Relaxed point defects in La2O3 (P-3m1)

Each is one defect in a periodic cell, named by the atoms that it adds and removes. Nearby atoms may have rearranged, and its site needn't be the most stable one. Unless it was free, the lattice is the bulk crystal's, which may come from another functional.

One O vacancy (La24O35, charge +2), loosely relaxed in r2SCAN:
59
Lattice="7.8708 0 -6.1262 -3.9354 6.8163 -6.1262 3.9354 6.8163 6.1262" pbc="T T T"
O 5.879 5.619 -8.321
O 1.91 5.685 -8.242
La 3.895 4.568 -7.631
La 5.982 7.845 -7.498
La 1.824 7.933 -7.497
O 3.904 7.058 -6.328
O 2.172 10.136 -6.316
O 5.715 10.085 -6.325
O 7.787 6.698 -6.164
O -0.066 6.945 -6.167
O 7.869 0.051 -6.08
O 2.017 3.421 -6.115
O 5.952 3.391 -6.08
La 7.869 2.27 -4.882
La 3.989 2.328 -4.604
La -2.042 5.699 -4.6
La 1.968 5.668 -4.611
La 3.941 9.089 -4.623
La 7.882 9.097 -4.604
La 6.014 5.628 -4.514
La -0.103 9.02 -4.525
La 5.891 12.62 -4.522
O -0.01 4.581 -4.03
O 3.979 4.609 -3.987
O 1.943 7.944 -3.977
O 5.928 7.935 -3.973
O 3.935 11.39 -3.976
O 7.794 11.37 -3.986
O 6.031 1.241 -3.772
O 7.896 4.376 -3.769
O -2.126 8.013 -3.771
O -0.001 2.274 -2.222
O 3.889 2.329 -2.199
O 1.989 5.653 -2.198
O 9.903 5.694 -2.191
O 7.883 9.124 -2.192
O 1.93 12.495 -2.193
O 5.938 5.727 -2.111
O 0.021 9.036 -2.116
O 3.934 9.091 -2.134
La 1.968 1.138 -1.581
La -0.002 4.546 -1.585
La 9.837 7.955 -1.57
La 3.975 4.571 -1.502
La 2.001 7.917 -1.513
La 5.913 8.001 -1.509
La 0.001 11.316 -1.508
La 3.884 11.352 -1.509
La 7.924 4.672 -1.372
O 1.921 3.384 0.043
O 3.916 6.769 0.013
O 8.011 6.803 -0.043
O 1.927 10.26 0.011
La 1.986 5.604 1.528
La 5.884 5.69 1.521
La 3.933 9.089 1.474
O 3.965 4.474 2.141
O 1.939 7.924 2.106
O 5.938 7.948 2.099

One O vacancy (La24O35, charge +1, atomic moments summing to 0.4 μB), relaxed in r2SCAN:
59
Lattice="7.8708 0 -6.1262 -3.9354 6.8163 -6.1262 3.9354 6.8163 6.1262" pbc="T T T"
O 1.942 5.693 -8.273
O 5.885 5.655 -8.316
La 3.909 4.556 -7.635
La 1.902 7.949 -7.582
La 5.937 7.899 -7.583
O 3.93 6.914 -6.207
O 2.053 10.178 -6.208
O 5.817 10.168 -6.206
O 7.862 0.037 -6.101
O 1.997 3.423 -6.125
O 5.934 3.399 -6.103
O 7.799 6.764 -6.141
O -0.013 6.902 -6.142
La 7.87 2.274 -4.763
La 3.965 2.303 -4.61
La -2.009 5.694 -4.613
La 1.971 5.679 -4.611
La 5.953 5.666 -4.581
La -0.041 9.052 -4.582
La 3.935 9.089 -4.61
La 7.868 9.092 -4.613
La 5.888 12.552 -4.583
O -0.01 4.564 -4.002
O 3.956 4.576 -3.966
O 7.832 11.366 -3.973
O 5.963 1.19 -3.864
O 7.883 4.467 -3.866
O 1.96 7.948 -3.95
O 5.91 7.948 -3.947
O -2.042 7.981 -3.867
O 3.932 11.371 -3.948
O -0.004 2.275 -2.209
O 3.92 2.3 -2.186
O 1.97 5.67 -2.174
O 9.866 5.679 -2.186
O 7.878 9.102 -2.175
O 1.951 12.503 -2.173
O 5.923 5.695 -2.143
O 0 9.063 -2.145
O 3.935 9.09 -2.135
La -0.011 4.549 -1.551
La 1.972 1.145 -1.549
La 3.953 4.562 -1.505
La 7.895 4.602 -1.456
La 1.978 7.942 -1.507
La 9.837 7.945 -1.549
La 5.908 7.97 -1.506
La 0.002 11.336 -1.506
La 3.917 11.359 -1.507
O 1.94 3.388 0.024
O 3.931 6.788 0.003
O 7.95 6.785 -0.016
O 1.939 10.244 -0.001
La 1.976 5.64 1.516
La 5.899 5.681 1.515
La 3.933 9.089 1.486
O 1.952 7.935 2.127
O 5.923 7.954 2.127
O 3.951 4.511 2.157

One La vacancy (La23O36, charge -3), relaxed in r2SCAN:
59
Lattice="7.8708 0 -6.1262 -3.9354 6.8163 -6.1262 3.9354 6.8163 6.1262" pbc="T T T"
O 1.962 5.624 -8.337
O 5.945 5.698 -8.233
La 1.943 7.886 -7.699
La 5.98 7.967 -7.701
La 3.958 4.508 -7.624
O 3.939 9.09 -7.478
O 5.628 3.444 -6.266
O -0.004 6.737 -6.173
O 3.855 6.542 -6.052
O 6.189 10.287 -6.053
La 3.938 9.087 -4.826
La 3.972 2.224 -4.576
La 5.852 5.601 -4.642
La -1.943 5.738 -4.575
La 1.96 5.678 -4.644
La 7.878 9.083 -4.642
La -0.037 9.173 -4.644
La 6.002 12.49 -4.643
O 5.87 7.927 -4.097
O 1.967 7.995 -4.097
O 3.979 11.342 -4.1
O 5.808 1.046 -3.9
O -0.009 4.52 -3.898
O 3.89 4.477 -3.923
O 7.841 4.676 -3.897
O -1.838 7.917 -3.903
O 7.953 11.352 -3.918
O 3.937 9.09 -2.316
O 1.936 5.739 -2.23
O 5.854 5.719 -2.213
O 7.837 9.031 -2.23
O 0.059 9.113 -2.214
O 2.04 12.499 -2.232
O 3.928 2.232 -2.107
O -0.001 2.27 -2.097
O 9.81 5.708 -2.104
La 7.823 4.604 -1.573
La 2.003 7.978 -1.571
La 5.865 7.969 -1.569
La 3.944 11.319 -1.57
La 3.893 4.544 -1.499
La 0.026 11.397 -1.499
La 1.926 1.111 -1.428
La 0.044 4.523 -1.429
La 9.834 8.001 -1.431
O 2.133 3.631 -0.133
O 3.951 6.932 -0.053
O 5.796 10.182 -0.05
O 0.114 13.369 -0.135
O 0.073 6.854 -0.047
O 7.804 6.861 -0.049
O 2.064 10.154 -0.05
O 5.708 3.618 0.07
La 5.909 5.69 1.482
La 3.937 9.088 1.525
La 1.907 5.672 1.552
O 3.903 4.62 2.204
O 1.993 7.956 2.228
O 5.889 7.972 2.225

One La vacancy (La23O36, charge -2, atomic moments summing to 0.9 μB), loosely relaxed in r2SCAN:
59
Lattice="7.8708 0 -6.1262 -3.9354 6.8163 -6.1262 3.9354 6.8163 6.1262" pbc="T T T"
O 1.966 5.619 -8.335
O 5.945 5.697 -8.239
La 1.935 7.879 -7.707
La 5.985 7.967 -7.706
La 3.956 4.507 -7.633
O 3.932 9.09 -7.427
O 5.612 3.451 -6.261
O 0.006 6.746 -6.177
O 3.86 6.525 -6.058
O 6.207 10.297 -6.061
La 3.935 9.089 -4.795
La 3.97 2.215 -4.584
La 5.871 5.609 -4.631
La -1.94 5.741 -4.577
La 1.951 5.678 -4.64
La 7.885 9.073 -4.636
La -0.045 9.154 -4.637
La 5.985 12.503 -4.638
O 5.868 7.927 -4.099
O 1.965 7.994 -4.096
O 3.977 11.338 -4.103
O 5.803 1.049 -3.899
O -0.011 4.524 -3.9
O 3.898 4.485 -3.925
O 7.846 4.671 -3.898
O -1.852 7.92 -3.904
O 7.942 11.356 -3.921
O 3.938 9.087 -2.301
O 1.934 5.736 -2.231
O 5.851 5.712 -2.208
O 7.841 9.032 -2.23
O 0.056 9.115 -2.214
O 2.042 12.503 -2.229
O 3.924 2.236 -2.117
O -0.001 2.272 -2.082
O 9.825 5.711 -2.116
La 7.83 4.615 -1.583
La 2.004 7.982 -1.568
La 5.866 7.97 -1.569
La 3.943 11.315 -1.569
La 3.889 4.544 -1.506
La 0.035 11.393 -1.509
La 1.938 1.105 -1.447
La 0.047 4.535 -1.444
La 9.82 7.997 -1.44
O 2.144 3.647 -0.126
O 7.808 6.845 -0.06
O 0.066 6.862 -0.053
O 0.115 13.355 -0.133
O 3.951 6.926 -0.045
O 2.059 10.156 -0.045
O 5.798 10.184 -0.043
O 5.693 3.614 0.062
La 1.904 5.681 1.543
La 5.914 5.694 1.491
La 3.938 9.09 1.528
O 3.908 4.609 2.199
O 1.997 7.956 2.23
O 5.891 7.97 2.223

One interstitial O atom (La24O37, charge -2), loosely relaxed in r2SCAN:
61
Lattice="7.8708 0 -6.1262 -3.9354 6.8163 -6.1262 3.9354 6.8163 6.1262" pbc="T T T"
O 3.939 6.819 -12.222
O 3.936 6.815 -9.19
O 1.855 5.517 -8.19
O 6.103 5.665 -8.192
O 3.852 9.269 -8.193
La 2.047 7.829 -7.751
La 4.005 4.671 -7.749
La 5.756 7.949 -7.747
O 3.935 6.817 -6.157
O 5.908 3.41 -6.13
O 0.004 6.817 -6.126
O 5.906 10.22 -6.128
La 3.834 2.317 -4.662
La 5.928 5.632 -4.661
La 1.92 5.683 -4.662
La 7.884 8.974 -4.662
La 3.968 9.13 -4.663
La 0.092 9.156 -4.663
La 7.802 2.146 -4.505
La -2.042 5.803 -4.505
La 6.05 12.501 -4.508
O 5.707 1.152 -4.064
O -1.854 8.115 -4.063
O 7.957 11.18 -4.064
O -0.029 4.541 -3.972
O 7.89 4.52 -3.967
O 3.916 4.563 -4.015
O 5.898 7.922 -4.016
O 1.997 7.962 -4.015
O 3.953 11.388 -3.97
O 3.97 2.274 -2.159
O 1.989 5.688 -2.247
O 5.89 5.693 -2.246
O -0.014 9.058 -2.158
O 3.933 9.068 -2.247
O 7.858 9.116 -2.161
O 0.033 2.255 -2.116
O 9.848 5.71 -2.115
O 1.941 12.488 -2.112
La 2.026 1.131 -1.467
La 0.111 4.503 -1.467
La 3.941 4.543 -1.543
La 7.858 4.659 -1.466
La 1.967 7.947 -1.545
La 5.905 7.956 -1.548
La 9.83 8.004 -1.482
La -0.028 11.317 -1.467
La 3.846 11.289 -1.467
O 2.092 3.509 -0.09
O 7.725 6.876 -0.094
O 1.994 10.066 -0.093
O 3.944 6.818 -0.003
O 5.877 3.563 0.087
O 0.151 6.762 0.089
O 5.784 10.12 0.087
La 1.972 5.675 1.539
La 5.909 5.681 1.543
La 3.935 9.088 1.541
O 3.941 4.56 2.244
O 1.985 7.941 2.235
O 5.891 7.944 2.242

One interstitial O atom (La24O37, charge -1, atomic moments summing to 0.9 μB), relaxed in r2SCAN:
61
Lattice="7.8708 0 -6.1262 -3.9354 6.8163 -6.1262 3.9354 6.8163 6.1262" pbc="T T T"
O 3.937 6.816 -9.19
O 1.937 5.622 -8.305
O 6.063 5.648 -8.208
O 3.889 9.246 -8.202
La 4.004 4.622 -7.72
La 2.017 7.917 -7.713
La 5.823 7.954 -7.652
O 5.906 3.41 -6.128
O -3.926 6.81 -6.124
O 0.004 6.818 -6.128
O 3.931 6.821 -6.13
O 5.906 10.222 -6.128
La 3.855 2.302 -4.661
La 5.911 5.647 -4.645
La 1.945 5.692 -4.64
La 7.878 8.996 -4.645
La 0.034 9.125 -4.63
La 3.942 9.107 -4.648
La 5.988 12.495 -4.603
La 7.808 2.194 -4.537
La -2.013 5.715 -4.543
O 7.921 11.202 -4.053
O 5.748 1.17 -4.048
O -0.007 4.543 -3.96
O 7.883 4.529 -3.971
O 3.921 4.553 -3.993
O 5.895 7.93 -3.996
O 1.97 7.966 -3.981
O 3.957 11.38 -3.989
O -1.932 8.01 -3.949
O 3.949 2.272 -2.171
O 1.991 5.691 -2.208
O 5.888 5.686 -2.219
O 3.941 9.083 -2.23
O 7.864 9.104 -2.157
O 1.97 12.484 -2.15
O 0.019 2.261 -2.137
O 9.853 5.701 -2.133
O -0.017 9.068 -2.14
La 1.996 1.125 -1.492
La 0.086 4.513 -1.471
La 3.94 4.537 -1.527
La 7.868 4.637 -1.486
La 1.975 7.957 -1.525
La 5.903 7.953 -1.533
La 9.836 7.984 -1.485
La -0.001 11.34 -1.482
La 3.907 11.323 -1.5
O 7.777 6.84 -0.067
O 2.038 10.154 -0.074
O 2.048 3.44 -0.034
O 3.939 6.816 -0.002
O 5.829 10.19 0.027
O 5.84 3.481 0.069
O 0.099 6.795 0.063
La 1.971 5.678 1.531
La 5.901 5.676 1.52
La 3.937 9.094 1.522
O 3.935 4.547 2.224
O 1.987 7.947 2.214
O 5.887 7.942 2.202

One interstitial La atom (La25O36, charge +3), relaxed in r2SCAN:
61
Lattice="7.8708 0 -6.1262 -3.9354 6.8163 -6.1262 3.9354 6.8163 6.1262" pbc="T T T"
O 1.972 5.798 -8.336
O 3.94 9.079 -8.284
O 5.908 5.684 -8.211
La 1.928 8.021 -7.682
La 3.86 4.597 -7.608
La 5.89 7.97 -7.61
O 1.959 3.624 -6.228
O 5.936 10.089 -6.103
O 7.791 13.301 -6.095
O 5.916 3.571 -6.019
O 0.017 6.381 -5.952
O 3.893 6.733 -5.994
La 4.166 2.176 -5.182
La 1.958 5.719 -4.723
La 7.842 9.031 -4.557
La 3.938 9.079 -4.6
La 0.006 9.183 -4.617
La 5.954 12.493 -4.62
La 7.877 2.374 -4.544
La 5.753 5.623 -4.457
La -1.896 5.381 -4.383
O -1.983 7.835 -4.184
O 5.854 1.235 -3.974
O 1.945 7.952 -4.01
O 7.795 4.597 -3.892
O 3.966 11.317 -3.943
O 0.008 4.11 -3.772
O 3.886 4.231 -3.797
O 5.878 7.945 -3.844
O 7.845 11.243 -3.825
La 1.954 2.979 -2.91
O -0.068 9.03 -2.258
O 1.918 5.528 -2.22
O 9.874 5.624 -2.166
O 5.886 5.703 -2.064
O 2.001 12.584 -2.129
O 3.869 9.025 -1.973
O 7.958 9.028 -1.895
O 3.709 2.125 -1.565
La 1.839 7.801 -1.644
La 10.029 7.86 -1.588
La 4.009 11.382 -1.567
O 0.259 2.179 -1.507
La 5.921 7.951 -1.5
La 0.026 11.286 -1.482
La 7.895 4.553 -1.436
La 4.06 4.627 -1.209
La -0.128 4.654 -1.156
La 1.96 0.701 -0.659
O 5.962 3.487 0.012
O 3.803 6.708 -0.02
O 8.022 6.707 0.039
O -0.004 6.848 -0.038
O 1.817 10.189 0.073
O 1.986 3.638 0.266
La 3.703 8.977 0.893
La 1.984 5.648 1.587
La 5.988 5.742 1.613
O 5.891 8.123 1.701
O 4.046 4.567 2.194
O 2.074 8.012 2.202

One interstitial La atom (La25O36, charge +4, atomic moments summing to 0.9 μB), loosely relaxed in r2SCAN:
61
Lattice="7.8708 0 -6.1262 -3.9354 6.8163 -6.1262 3.9354 6.8163 6.1262" pbc="T T T"
O 1.966 5.804 -8.325
O 3.904 9.066 -8.271
O 5.884 5.721 -8.232
La 1.896 8.025 -7.664
La 3.857 4.607 -7.624
La 5.872 7.997 -7.609
La -1.976 7.412 -6.805
O 1.97 3.587 -6.203
O 5.945 10.103 -6.143
O 7.735 13.304 -6.142
O 5.9 3.568 -6.013
O 3.891 6.719 -5.984
O 0.026 6.326 -5.949
La 4.127 2.183 -5.205
La 1.983 5.711 -4.729
La 7.872 9.039 -4.565
La 0.038 9.14 -4.634
La 3.947 9.073 -4.605
La 5.943 12.504 -4.619
La 7.811 2.349 -4.535
La 5.769 5.62 -4.471
La -1.885 5.356 -4.392
O -2.006 7.855 -4.285
O 1.955 7.946 -4.02
O 3.97 11.315 -3.962
O 5.8 1.249 -3.938
O 7.824 4.583 -3.908
O 5.902 7.948 -3.875
O 3.9 4.213 -3.762
O 7.848 11.256 -3.844
O -0.027 4.045 -3.705
La 1.963 2.996 -2.88
O -0.069 8.995 -2.279
O 1.911 5.53 -2.229
O 9.874 5.667 -2.191
O 5.92 5.714 -2.088
O 1.986 12.492 -2.148
O 3.889 9.005 -1.992
O 7.991 9.038 -1.928
La 1.849 7.799 -1.646
La 10.058 7.888 -1.557
La 4.019 11.352 -1.583
La 5.958 7.959 -1.541
La -0.011 11.248 -1.496
O 3.639 2.179 -1.391
La 7.912 4.557 -1.444
O 0.352 2.275 -1.276
La -0.167 4.716 -1.161
La 4.1 4.67 -1.226
O 5.964 3.505 0.014
O 3.807 6.711 -0.013
O 8.051 6.735 0.009
O 0.012 6.865 -0.021
O 1.827 10.17 0.073
O 1.961 3.73 0.212
La 3.744 8.976 0.858
La 1.972 5.716 1.606
La 5.967 5.713 1.609
O 5.887 8.098 1.781
O 3.987 4.537 2.154
O 2.123 7.996 2.218

One interstitial La atom (La25O36, charge +2, atomic moments summing to 0.7 μB), relaxed in r2SCAN:
61
Lattice="7.8708 0 -6.1262 -3.9354 6.8163 -6.1262 3.9354 6.8163 6.1262" pbc="T T T"
O 1.973 5.786 -8.332
O 3.953 9.085 -8.31
O 5.865 5.705 -8.22
La 1.949 8.011 -7.66
La 3.853 4.596 -7.593
La 5.889 7.979 -7.618
O 1.927 3.62 -6.21
O 5.945 10.09 -6.105
O 2.085 10.271 -6.1
O 7.798 13.285 -6.099
O 5.905 3.597 -6.012
O 0.023 6.407 -5.973
O 3.89 6.766 -6.006
La 4.167 2.182 -5.152
La 1.934 5.694 -4.687
La 7.884 2.382 -4.577
La 7.84 9.031 -4.55
La 3.931 9.073 -4.589
La 0.011 9.152 -4.627
La 5.959 12.488 -4.615
La 5.747 5.628 -4.456
La -1.924 5.422 -4.424
O -1.983 7.855 -4.196
O 5.87 1.225 -3.982
O 1.952 7.943 -3.984
O 7.796 4.604 -3.901
O 3.977 11.318 -3.934
O -0.035 4.196 -3.757
O 3.899 4.248 -3.813
O 5.887 7.947 -3.833
O 7.838 11.231 -3.817
La 1.925 2.996 -2.898
O -0.06 9.029 -2.26
O 1.93 5.528 -2.178
O 9.889 5.598 -2.191
O 1.998 12.568 -2.156
O 5.896 5.705 -2.057
O 3.878 9.029 -1.99
O 7.94 9.031 -1.874
La 1.858 7.807 -1.61
La 9.998 7.831 -1.565
La 4.003 11.377 -1.555
O 3.766 2.141 -1.549
O 0.171 2.196 -1.498
La 5.903 7.948 -1.476
La 0.038 11.279 -1.494
La 7.902 4.548 -1.448
La 4.05 4.595 -1.229
La -0.163 4.668 -1.195
La 1.973 0.73 -0.74
O 3.805 6.735 -0.004
O 8.063 6.688 0.019
O -0.014 6.854 -0.046
O 1.828 10.182 0.07
O 1.966 3.611 0.265
La 3.719 8.987 0.99
La 1.989 5.635 1.563
La 5.995 5.722 1.581
O 5.969 8.082 1.692
O 4.049 4.547 2.165
O 2.047 7.992 2.221

O in place of one La atom (La23O37, charge +1), loosely relaxed in r2SCAN:
60
Lattice="7.8708 0 -6.1262 -3.9354 6.8163 -6.1262 3.9354 6.8163 6.1262" pbc="T T T"
O 1.928 5.839 -8.478
O 5.909 5.507 -8.084
La 3.795 4.604 -7.682
La 5.967 7.847 -7.629
La 1.916 7.977 -7.493
O 3.967 9.064 -7.432
O 0.018 6.833 -6.17
O 1.962 3.442 -6.145
O 3.798 6.571 -6.107
O 6.107 10.393 -5.986
O 6.021 3.142 -5.902
O 6.897 2.243 -5.165
La 5.945 12.467 -4.753
La 3.735 2.26 -4.667
La 3.945 9.123 -4.743
La -1.967 5.663 -4.565
La 1.961 5.703 -4.605
La 5.928 5.67 -4.607
La -0.105 9.096 -4.591
La 7.892 9.112 -4.629
O 6.15 1.469 -4.254
O 3.942 11.361 -4.085
O 3.946 4.497 -4
O 1.966 8.017 -4.041
O 5.892 7.951 -4.048
O 0.006 4.545 -3.906
O 7.863 4.646 -3.937
O 7.879 11.383 -3.907
O -1.896 7.808 -3.803
O 3.983 2.149 -2.323
O -0.023 2.266 -2.153
O 9.835 5.642 -2.19
O 1.997 5.721 -2.207
O 5.915 5.722 -2.2
O 3.962 9.139 -2.238
O 2.022 12.51 -2.247
O 0.011 9.072 -2.131
O 7.898 9.107 -2.13
La 3.96 4.487 -1.556
La 7.871 4.543 -1.613
La 2.018 7.977 -1.551
La 5.874 7.97 -1.56
La 3.929 11.402 -1.602
La 1.932 1.136 -1.47
La 0.135 4.506 -1.468
La 9.867 7.879 -1.549
La 0.046 11.358 -1.531
O 2.219 3.484 -0.221
O 0.053 13.359 -0.172
O 3.964 6.888 -0.054
O 5.671 3.464 -0.025
O 0.044 6.81 -0.032
O 7.905 6.867 0.033
O 2.009 10.225 0.002
La 1.935 5.644 1.485
La 5.878 5.694 1.457
La 3.879 9.107 1.49
O 3.928 4.56 2.18
O 1.962 7.919 2.165
O 5.817 7.961 2.172

O in place of one La atom (La23O37, charge -1), loosely relaxed in r2SCAN:
60
Lattice="7.8708 0 -6.1262 -3.9354 6.8163 -6.1262 3.9354 6.8163 6.1262" pbc="T T T"
O 1.957 5.836 -8.481
O 5.917 5.534 -8.062
La 3.822 4.592 -7.651
La 5.989 7.879 -7.645
La 1.973 7.988 -7.529
O 3.999 9.084 -7.502
O 0.051 6.794 -6.172
O 3.778 6.577 -6.108
O 5.868 3.224 -5.958
O 6.157 10.366 -5.979
O 6.777 2.188 -5.344
La 3.951 9.129 -4.77
La 6.015 12.465 -4.763
La 3.749 2.252 -4.623
La -1.969 5.665 -4.567
La 1.961 5.708 -4.609
La 5.899 5.663 -4.609
La -0.071 9.11 -4.595
La 7.875 9.106 -4.632
O 6.092 1.453 -4.278
O 5.879 7.948 -4.064
O 3.979 11.373 -4.107
O 3.92 4.479 -3.983
O 1.988 8.017 -4.045
O 0.018 4.527 -3.877
O 7.851 4.686 -3.923
O 7.895 11.366 -3.868
O -1.827 7.801 -3.822
O 3.972 2.139 -2.269
O 3.962 9.155 -2.266
O 2.05 12.496 -2.262
O 1.989 5.726 -2.195
O 5.877 5.72 -2.216
O 0.038 9.073 -2.159
O 7.871 9.09 -2.158
O -0.041 2.252 -2.111
O 9.832 5.669 -2.132
La 7.844 4.563 -1.604
La 5.865 7.966 -1.563
La 3.959 11.406 -1.61
La 3.941 4.482 -1.533
La 9.822 7.912 -1.503
La 2.024 7.982 -1.55
La 0.061 11.36 -1.533
La 1.91 1.12 -1.423
La 0.133 4.502 -1.445
O 2.189 3.472 -0.227
O 3.969 6.925 -0.056
O 0.163 13.269 -0.096
O 5.711 3.482 -0.019
O 0.072 6.836 -0.026
O 7.815 6.872 -0.011
O 2.034 10.195 0.002
O 5.884 10.247 -0.033
La 5.885 5.682 1.449
La 1.922 5.655 1.514
La 3.874 9.101 1.52
O 3.915 4.577 2.157
O 1.96 7.924 2.193
O 5.808 7.955 2.208

O in place of one La atom (La23O37, charge -3), loosely relaxed in r2SCAN:
60
Lattice="7.8708 0 -6.1262 -3.9354 6.8163 -6.1262 3.9354 6.8163 6.1262" pbc="T T T"
O 1.977 5.578 -8.267
O 5.96 5.714 -8.285
La 3.95 4.552 -7.659
La 5.988 7.961 -7.715
La 1.926 7.875 -7.619
O 3.942 9.07 -7.473
O 5.959 3.828 -6.463
O 0.013 6.714 -6.158
O 3.924 6.551 -6.054
O 6.199 10.231 -6.036
O 6.066 2.654 -5.556
La 3.992 9.066 -4.803
La 2.019 5.671 -4.67
La 5.922 5.622 -4.594
La -1.919 5.736 -4.572
La 7.919 9.075 -4.613
La -0.014 9.165 -4.648
La 5.985 12.482 -4.622
La 3.919 2.152 -4.477
O 1.999 7.997 -4.13
O 4.002 11.307 -4.063
O 3.953 4.443 -3.96
O 5.934 7.931 -4.034
O 0.049 4.524 -3.936
O -1.838 7.934 -3.94
O 7.949 11.351 -3.909
O 7.887 4.704 -3.841
O 5.707 0.921 -3.746
O 2.038 5.765 -2.295
O 3.972 9.067 -2.283
O 5.889 5.72 -2.18
O 0.081 9.082 -2.234
O 2.057 12.458 -2.188
O 0.044 2.272 -2.104
O 9.853 5.69 -2.056
O 7.911 9.059 -2.129
O 3.891 2.229 -2.037
La 2.027 7.971 -1.57
La 3.943 4.548 -1.497
La 0.153 4.56 -1.493
La 7.851 4.586 -1.537
La 5.913 7.966 -1.52
La 3.956 11.294 -1.534
La 0.042 11.35 -1.473
La 1.915 1.068 -1.388
La 9.907 7.953 -1.421
O 2.147 3.74 -0.112
O 0.12 6.863 -0.063
O 0.14 13.352 -0.125
O 7.802 6.799 0
O 3.978 6.91 -0.03
O 2.059 10.131 -0.029
O 5.835 10.128 -0.009
O 5.732 3.608 0.067
La 5.928 5.648 1.509
La 3.951 9.068 1.542
La 1.947 5.651 1.56
O 3.93 4.59 2.237
O 2.014 7.945 2.234
O 5.853 7.9 2.284

O in place of one La atom (La23O37, charge -5), loosely relaxed in r2SCAN:
60
Lattice="7.8708 0 -6.1262 -3.9354 6.8163 -6.1262 3.9354 6.8163 6.1262" pbc="T T T"
O 1.922 5.678 -8.295
O 5.948 5.608 -8.227
La 1.883 7.946 -7.66
La 5.953 7.882 -7.663
La 3.899 4.518 -7.583
O 3.938 9.089 -7.467
O 5.451 3.601 -6.105
O 0.067 6.842 -6.119
O 7.802 6.848 -6.123
O 3.893 6.607 -6.013
O 6.107 10.295 -6.013
La 3.931 9.082 -4.786
La 3.961 2.278 -4.553
La 5.871 5.601 -4.615
La -1.981 5.695 -4.554
La 1.944 5.695 -4.594
La 7.869 9.059 -4.597
La -0.049 9.152 -4.612
La 5.99 12.511 -4.615
O -0.004 4.55 -4.063
O 2 7.993 -3.978
O 5.847 7.957 -3.977
O 3.954 11.308 -3.988
O 5.766 1.066 -3.852
O 7.879 4.702 -3.853
O -1.829 7.864 -3.854
O 3.878 4.545 -3.845
O 7.901 11.308 -3.85
O 0.007 2.255 -2.61
O 1.87 5.693 -2.152
O 5.922 5.72 -2.161
O 7.91 8.993 -2.154
O 0.027 9.054 -2.158
O 2.029 12.585 -2.162
O 3.844 2.263 -2.097
O 9.886 5.759 -2.098
O 3.936 9.089 -2.142
La 3.93 4.588 -1.458
La 7.911 4.624 -1.537
La 1.965 7.932 -1.524
La 5.92 7.956 -1.52
La 0.047 11.348 -1.455
La 3.919 11.376 -1.531
La 1.771 1.243 -1.313
La 0.003 4.325 -1.339
La 10.028 8.067 -1.323
O -0.003 2.284 -0.234
O 3.954 6.81 -0.074
O 1.959 10.215 -0.071
O 5.889 10.257 -0.077
O 2.367 3.695 0.019
O 7.881 6.744 0.003
O 0.069 13.156 0.021
O 5.742 3.546 0.112
La 3.937 9.086 1.324
La 5.927 5.698 1.529
La 1.961 5.654 1.571
O 1.961 7.939 2.039
O 5.918 7.955 2.028
O 3.967 4.594 2.28

O in place of one La atom (La23O37, charge -2, atomic moments summing to 0.9 μB), loosely relaxed in r2SCAN:
60
Lattice="7.8708 0 -6.1262 -3.9354 6.8163 -6.1262 3.9354 6.8163 6.1262" pbc="T T T"
O 1.937 5.761 -8.419
O 5.935 5.674 -8.265
La 5.974 7.932 -7.706
La 3.911 4.546 -7.65
La 1.969 7.924 -7.479
O 3.969 9.087 -7.474
O 5.584 3.58 -6.267
O 3.812 6.563 -6.084
O 0.022 6.779 -6.148
O 6.142 10.371 -6.032
O 6.55 1.63 -5.114
La 3.945 9.115 -4.778
La 7.88 9.083 -4.658
La 6.007 12.437 -4.729
La 3.93 2.271 -4.641
La 5.876 5.619 -4.639
La -1.941 5.726 -4.591
La 1.959 5.668 -4.588
La -0.052 9.153 -4.606
O 1.984 7.988 -4.068
O 5.866 7.951 -4.087
O 3.983 11.357 -4.094
O 6.163 1.211 -3.863
O 0.007 4.51 -3.901
O 3.893 4.472 -3.909
O 7.855 4.692 -3.911
O -1.811 7.891 -3.884
O 7.917 11.351 -3.933
O 3.95 9.125 -2.277
O 2.063 12.529 -2.263
O 4.017 2.17 -2.223
O 1.945 5.732 -2.181
O 5.884 5.723 -2.193
O 7.843 9.03 -2.239
O 0.058 9.103 -2.172
O -0.006 2.254 -2.12
O 9.828 5.713 -2.138
La 7.856 4.574 -1.599
La 2.014 7.978 -1.565
La 5.866 7.971 -1.585
La 3.959 11.376 -1.592
La 3.928 4.516 -1.499
La 9.821 7.978 -1.482
La 0.062 11.398 -1.535
La 1.953 1.152 -1.446
La 0.021 4.512 -1.44
O 2.191 3.506 -0.203
O 3.978 6.905 -0.058
O 2.061 10.203 -0.054
O 0.162 13.3 -0.13
O 5.726 3.534 0.029
O 0.032 6.818 -0.027
O 7.871 6.887 0.031
O 5.883 10.231 -0.041
La 1.912 5.668 1.523
La 5.915 5.713 1.459
La 3.933 9.095 1.513
O 3.92 4.616 2.173
O 1.985 7.958 2.156
O 5.903 8.009 2.171
